Relaxed structures from a DFT study of these cases:
- an inhibitor layer of acetic acid (bound by AcOH + OH* → C2H3O2* + H2O) on wurtzite CoO(0001) with 5.7 bridging OH per nm² (a model of cobalt's native oxide)
- a full inhibitor layer of acetic acid (bound by AcOH + OH* → C2H3O2* + H2O) on wurtzite CoO(0001) with 5.7 bridging OH per nm² (a model of cobalt's native oxide)

They can include metastable forms and reference structures, such as a clean host or a free molecule. Learned potentials proposed many of the starting structures, and made any amorphous part.

A slab (Co48H16O56), relaxed in r2SCAN+rVV10 with the first 40 atoms held:
120
Lattice="12.7368 0 0 -6.3684 11.0304 0 0 0 27.5" pbc="T T F"
H 1.754 0.906 6
H 8.122 0.905 6.001
H 0.161 3.662 6
H 6.529 3.664 6.001
H -1.429 6.42 6.001
H 4.937 6.42 6
H -3.023 9.176 6.001
H 3.343 9.177 6.001
O 1.616 0.841 6.953
O 7.983 0.842 6.953
O 4.662 0.851 7.036
O 11.029 0.853 7.035
O 0.023 3.599 6.952
O 3.07 3.609 7.035
O 6.391 3.6 6.953
O 9.437 3.61 7.036
O -1.568 6.356 6.953
O 1.477 6.366 7.035
O 4.799 6.357 6.953
O 7.845 6.368 7.035
O -3.161 9.113 6.953
O -0.115 9.124 7.035
O 3.206 9.114 6.953
O 6.253 9.125 7.036
Co -0.131 1.685 7.573
Co 6.237 1.686 7.574
Co -1.722 4.443 7.574
Co 4.645 4.444 7.574
Co -3.314 7.199 7.574
Co 3.053 7.201 7.574
Co -4.906 9.958 7.574
Co 1.461 9.959 7.574
Co 3.227 1.888 7.74
Co 9.595 1.89 7.74
Co 1.635 4.645 7.739
Co 8.002 4.647 7.74
Co 0.044 7.403 7.741
Co 6.411 7.405 7.739
Co -1.549 10.16 7.74
Co 4.818 10.162 7.739
O 6.352 1.777 9.514
O -0.083 1.901 9.512
O 4.761 4.536 9.514
O -1.675 4.659 9.513
O 3.167 7.293 9.514
O -3.267 7.417 9.512
O 1.574 10.051 9.514
O -4.861 10.174 9.512
O 3.248 1.793 9.703
O 9.543 1.922 9.702
O 1.655 4.549 9.703
O 7.95 4.679 9.702
O 0.063 7.307 9.703
O 6.359 7.437 9.702
O -1.53 10.065 9.703
O 4.764 10.194 9.702
Co 7.956 0.867 10.131
Co 1.52 0.992 10.133
Co 6.364 3.624 10.133
Co -0.073 3.748 10.136
Co 4.771 6.383 10.133
Co -1.666 6.506 10.135
Co 3.177 9.139 10.134
Co -3.259 9.264 10.135
Co 4.834 0.872 10.393
Co 11.128 1.011 10.393
Co 3.243 3.631 10.393
Co 9.536 3.77 10.393
Co 1.65 6.387 10.392
Co 7.944 6.526 10.393
Co 0.057 9.145 10.392
Co 6.35 9.284 10.392
O 8.049 0.664 12.034
O 1.432 1.096 12.049
O 6.453 3.42 12.036
O 4.862 6.179 12.035
O -1.754 6.611 12.05
O 3.269 8.937 12.036
O -3.347 9.367 12.049
O -0.163 3.853 12.051
O 4.908 0.777 12.39
O 11.088 1.074 12.391
O 3.313 3.535 12.391
O 9.494 3.832 12.392
O 1.721 6.293 12.39
O 7.901 6.588 12.391
O 0.128 9.052 12.389
O 6.309 9.347 12.391
Co 6.577 1.674 12.848
Co -0.039 2.075 12.846
Co 4.981 4.433 12.849
Co -1.634 4.835 12.846
Co 3.39 7.191 12.85
Co -3.226 7.591 12.847
Co 1.796 9.949 12.849
Co -4.818 10.35 12.84
Co 3.178 1.637 12.873
Co 9.372 1.913 12.867
Co 1.584 4.394 12.871
Co 7.776 4.67 12.867
Co -0.008 7.152 12.869
Co 6.186 7.428 12.866
Co -1.602 9.909 12.872
Co 4.593 10.186 12.869
O 2.538 0.355 14.236
O 0.945 3.108 14.236
O -0.65 5.869 14.237
O -2.24 8.621 14.237
O 7.951 1.982 14.257
O 6.355 4.74 14.256
O 4.765 7.497 14.257
O 3.17 10.258 14.256
H 1.522 2.619 14.833
H 7.81 2.739 14.836
H -0.073 5.38 14.834
H 6.214 5.498 14.835
H -1.661 8.13 14.829
H 4.626 8.253 14.838
H -3.245 10.895 14.824
H 3.028 11.017 14.833

A slab (C14Co48H30O63), relaxed in r2SCAN+rVV10 with the first 40 atoms held:
155
Lattice="12.7368 0 0 -6.3684 11.0304 0 0 0 27.5" pbc="T T F"
H 1.754 0.906 6
H 8.122 0.905 6.001
H 0.161 3.662 6
H 6.529 3.664 6.001
H -1.429 6.42 6.001
H 4.937 6.42 6
H -3.023 9.176 6.001
H 3.343 9.177 6.001
O 1.616 0.841 6.953
O 7.983 0.842 6.953
O 4.662 0.851 7.036
O 11.029 0.853 7.035
O 0.023 3.599 6.952
O 3.07 3.609 7.035
O 6.391 3.6 6.953
O 9.437 3.61 7.036
O -1.568 6.356 6.953
O 1.477 6.366 7.035
O 4.799 6.357 6.953
O 7.845 6.368 7.035
O -3.161 9.113 6.953
O -0.115 9.124 7.035
O 3.206 9.114 6.953
O 6.253 9.125 7.036
Co -0.131 1.685 7.573
Co 6.237 1.686 7.574
Co -1.722 4.443 7.574
Co 4.645 4.444 7.574
Co -3.314 7.199 7.574
Co 3.053 7.201 7.574
Co -4.906 9.958 7.574
Co 1.461 9.959 7.574
Co 3.227 1.888 7.74
Co 9.595 1.89 7.74
Co 1.635 4.645 7.739
Co 8.002 4.647 7.74
Co 0.044 7.403 7.741
Co 6.411 7.405 7.739
Co -1.549 10.16 7.74
Co 4.818 10.162 7.739
O -0.059 1.844 9.537
O 6.339 1.78 9.52
O -1.676 4.596 9.534
O 4.721 4.61 9.536
O 3.123 7.344 9.539
O -3.241 7.361 9.53
O -4.756 10.147 9.521
O 1.594 10.096 9.515
O 9.538 1.849 9.695
O 3.184 1.852 9.696
O 1.578 4.563 9.698
O 7.895 4.587 9.668
O -0.022 7.315 9.675
O 6.289 7.354 9.676
O -1.632 10.08 9.682
O 4.768 10.147 9.681
Co 1.535 0.946 10.212
Co 7.925 0.885 10.217
Co 6.28 3.624 10.173
Co -0.09 3.681 10.201
Co -1.672 6.428 10.21
Co 0.009 9.188 10.239
Co 3.164 9.176 10.209
Co 6.396 9.231 10.234
Co 4.773 0.901 10.323
Co 9.492 3.7 10.34
Co 1.575 6.418 10.337
Co 4.681 6.421 10.266
Co 7.913 6.449 10.269
Co -3.243 9.165 10.281
Co 11.13 0.952 10.378
Co 3.192 3.691 10.377
O 6.298 3.435 12.078
O -0.105 3.702 12.149
O 3.296 9.158 12.147
O 7.995 0.77 12.154
O 1.528 0.971 12.157
O -1.604 6.437 12.152
O 4.687 6.407 12.232
O 7.866 6.445 12.208
O -3.198 9.088 12.245
O 0.049 9.194 12.177
O 6.458 9.26 12.17
O 4.726 0.837 12.283
O 9.387 3.726 12.301
O 1.534 6.397 12.306
O 11.078 0.952 12.36
O 3.241 3.706 12.363
Co 6.407 1.669 12.828
Co -1.678 4.62 12.82
Co 6.275 7.415 12.791
Co 1.691 9.997 12.842
Co -4.701 10.178 12.845
Co 3.147 1.819 12.884
Co -0.028 1.896 12.887
Co 9.435 1.861 12.911
Co 1.535 4.528 12.865
Co 4.907 4.579 12.914
Co 7.729 4.593 12.868
Co -3.221 7.25 12.877
Co -0.048 7.378 12.876
Co 3.136 7.366 12.888
Co -1.576 10.013 12.863
Co 4.849 10.1 12.874
O 6.339 4.881 14.225
O 6.735 1.559 14.743
O -1.998 4.797 14.744
O -3.33 6.615 14.739
O 6.179 7.772 14.723
O 3.029 1.394 14.786
O 8.957 1.932 14.808
O 0.061 2.281 14.799
O 1.225 4.212 14.761
H 6.351 5.67 14.783
O -0.389 7.64 14.789
O 2.885 7.701 14.799
O -1.515 9.593 14.774
O 1.894 9.726 14.77
O 5.167 9.784 14.79
O -4.468 10.471 14.763
C 2.484 0.402 15.346
C 7.838 1.687 15.346
C 0.553 3.314 15.342
C -2.789 5.612 15.295
C -1.015 8.587 15.348
C 5.784 8.82 15.32
C 2.422 8.735 15.357
C 9.599 5.34 16.733
C 2.505 0.363 16.848
C 7.797 1.545 16.842
C 0.352 3.481 16.821
H 9.179 4.334 16.797
C -1.225 8.491 16.835
C 6.083 8.89 16.791
C 2.509 8.821 16.855
H 7.159 8.766 16.923
H 0.168 4.531 17.042
H -2.271 8.221 17.003
H 7.405 0.556 17.078
H 8.888 6.069 17.111
H 3.197 9.629 17.109
H 1.494 0.566 17.209
H 3.192 1.106 17.245
H -0.469 2.858 17.171
H 5.761 9.839 17.212
H -3.585 10.396 17.185
H 8.787 1.666 17.276
H 7.103 2.279 17.255
H 1.273 3.191 17.332
H -2.229 5.348 17.336
H -0.586 7.73 17.275
H 2.862 7.886 17.284
H 5.587 8.062 17.3
H 1.535 9.082 17.267
H -1.057 9.462 17.301
